Relaxed structures: P42/mnm IrO2(100) on Pm-3m CoAl(110)

3 cells of IrO2(100) on 4 of CoAl(110), with [01-1] along [001]; the film is strained by +3.0% and +2.9% in the plane and −3.9% along its normal. The learned potential PET-MAD placed the film on the substrate, for up to three pairs of terminations. DFT then relaxed up to 6 Å on each side of the interface, with the rest of the substrate held and the rest of the film rigid, and the same atoms of each slab alone.

The interface (24 Al, 24 Co, 18 Ir and 36 O atoms), relaxed in r2SCAN+rVV10:
102
Lattice="5.633 0 0 0 7.9663 0 0 0 38.4" pbc="T T F"
Al 1.409 0.005 7.215
Al 4.225 0.005 7.215
Al 1.409 3.988 7.215
Al 4.225 3.988 7.215
Co 0.001 1.994 7.373
Co 2.817 1.994 7.373
Co 0.001 5.978 7.373
Co 2.817 5.978 7.373
Co 0.001 -0.001 9.31
Co 2.817 -0.001 9.31
Al 1.408 1.991 9.264
Al 4.225 1.991 9.264
Co 0.001 3.982 9.31
Co 2.817 3.982 9.31
Al 1.408 5.974 9.264
Al 4.225 5.974 9.264
Al 1.408 0 11.258
Al 4.224 0 11.258
Co 0 1.992 11.267
Co 2.817 1.992 11.267
Al 1.408 3.983 11.258
Al 4.224 3.983 11.258
Co 0 5.975 11.267
Co 2.817 5.975 11.267
Co 2.811 3.969 13.248
Co 5.629 3.974 13.244
Al 1.403 1.972 13.274
Al 4.229 1.972 13.251
Al 1.411 5.964 13.255
Al 4.221 5.964 13.26
Co -0.001 7.948 13.251
Co 2.821 7.95 13.255
Co 5.611 1.933 15.241
Co 2.841 1.966 15.227
Al 4.225 3.938 15.224
Al 1.37 3.955 15.227
Co 0.003 5.971 15.228
Al 1.447 7.94 15.247
Co 2.816 5.945 15.262
Al 4.215 7.951 15.283
Al 1.417 1.961 17.114
Co 0.07 7.891 17.141
Co 5.5 3.849 17.167
Co 2.74 3.946 17.162
Al 4.252 5.889 17.197
Co 2.866 0.029 17.294
Al 1.347 5.905 17.3
Al 4.306 1.928 18.189
O 0.087 0.883 18.776
O 2.01 3.503 18.794
O 3.796 6.339 18.854
Ir 1.954 1.552 19.442
Ir 3.802 4.317 19.404
Ir 0.033 6.932 19.481
O 3.787 2.305 20.007
O 5.505 5.059 20.201
O 1.762 7.662 20.211
O 0.804 2.398 20.907
O 2.667 5.049 20.923
O 4.563 7.678 20.972
Ir 0.968 4.26 21.636
Ir 4.754 1.592 21.661
Ir 2.841 6.911 21.656
O 3.052 0.803 22.431
O 4.925 3.453 22.42
O 1.166 6.104 22.437
O 0.233 0.794 23.04
O 2.116 3.444 22.996
O 3.987 6.099 23.013
Ir 1.899 1.608 23.8
Ir 3.774 4.26 23.794
Ir 0.018 6.914 23.803
O 3.55 2.426 24.602
O 5.427 5.082 24.602
O 1.672 7.737 24.602
O 0.733 2.43 25.145
O 2.61 5.085 25.145
O 4.488 7.741 25.145
Ir 4.71 1.612 25.949
Ir 0.955 4.268 25.949
Ir 2.833 6.923 25.949
O 3.072 0.777 26.794
O 4.949 3.433 26.794
O 1.194 6.088 26.794
O 0.264 0.774 27.26
O 2.142 3.429 27.26
O 4.019 6.085 27.26
Ir 1.891 1.615 28.113
Ir 3.769 4.27 28.113
Ir 0.013 6.925 28.113
O 3.481 2.482 29.009
O 5.359 5.137 29.009
O 1.604 7.792 29.009
O 0.726 2.438 29.425
O 2.604 5.093 29.425
O 4.482 7.748 29.425
Ir 4.679 1.638 30.24
Ir 0.924 4.294 30.24
Ir 2.801 6.949 30.24
O 3.281 0.639 31.198
O 5.158 3.295 31.198
O 1.403 5.95 31.198

The strained slab of P42/mnm IrO2(100) alone (18 Ir and 36 O atoms), relaxed in r2SCAN+rVV10:
54
Lattice="5.633 0 0 0 7.9663 0 0 0 25.92" pbc="T T F"
O 0.373 0.611 6.699
O 2.251 3.266 6.699
O 4.128 5.921 6.699
Ir 1.864 1.546 7.603
Ir 3.742 4.202 7.603
Ir 5.62 6.857 7.603
O 3.55 2.346 8.397
O 5.427 5.001 8.397
O 1.672 7.657 8.397
O 0.692 2.373 8.88
O 2.569 5.029 8.88
O 4.447 7.684 8.88
Ir 4.706 1.53 9.733
Ir 0.95 4.185 9.733
Ir 2.828 6.841 9.733
O 3.077 0.693 10.567
O 4.955 3.348 10.567
O 1.2 6.003 10.567
O 0.265 0.689 11.055
O 2.143 3.344 11.055
O 4.021 6 11.055
Ir 1.899 1.524 11.888
Ir 3.777 4.179 11.888
Ir 0.022 6.835 11.888
O 3.551 2.346 12.691
O 5.429 5.002 12.691
O 1.673 7.657 12.691
O 0.734 2.35 13.234
O 2.612 5.005 13.234
O 4.489 7.661 13.234
Ir 4.712 1.532 14.038
Ir 0.956 4.188 14.038
Ir 2.834 6.843 14.038
O 3.073 0.697 14.883
O 4.951 3.353 14.883
O 1.195 6.008 14.883
O 0.265 0.694 15.349
O 2.143 3.349 15.349
O 4.021 6.004 15.349
Ir 1.892 1.534 16.202
Ir 3.77 4.19 16.202
Ir 0.015 6.845 16.202
O 3.483 2.401 17.098
O 5.361 5.057 17.098
O 1.605 7.712 17.098
O 0.728 2.357 17.514
O 2.605 5.013 17.514
O 4.483 7.668 17.514
Ir 4.68 1.558 18.329
Ir 0.925 4.214 18.329
Ir 2.803 6.869 18.329
O 3.282 0.559 19.286
O 5.16 3.214 19.286
O 1.404 5.87 19.286
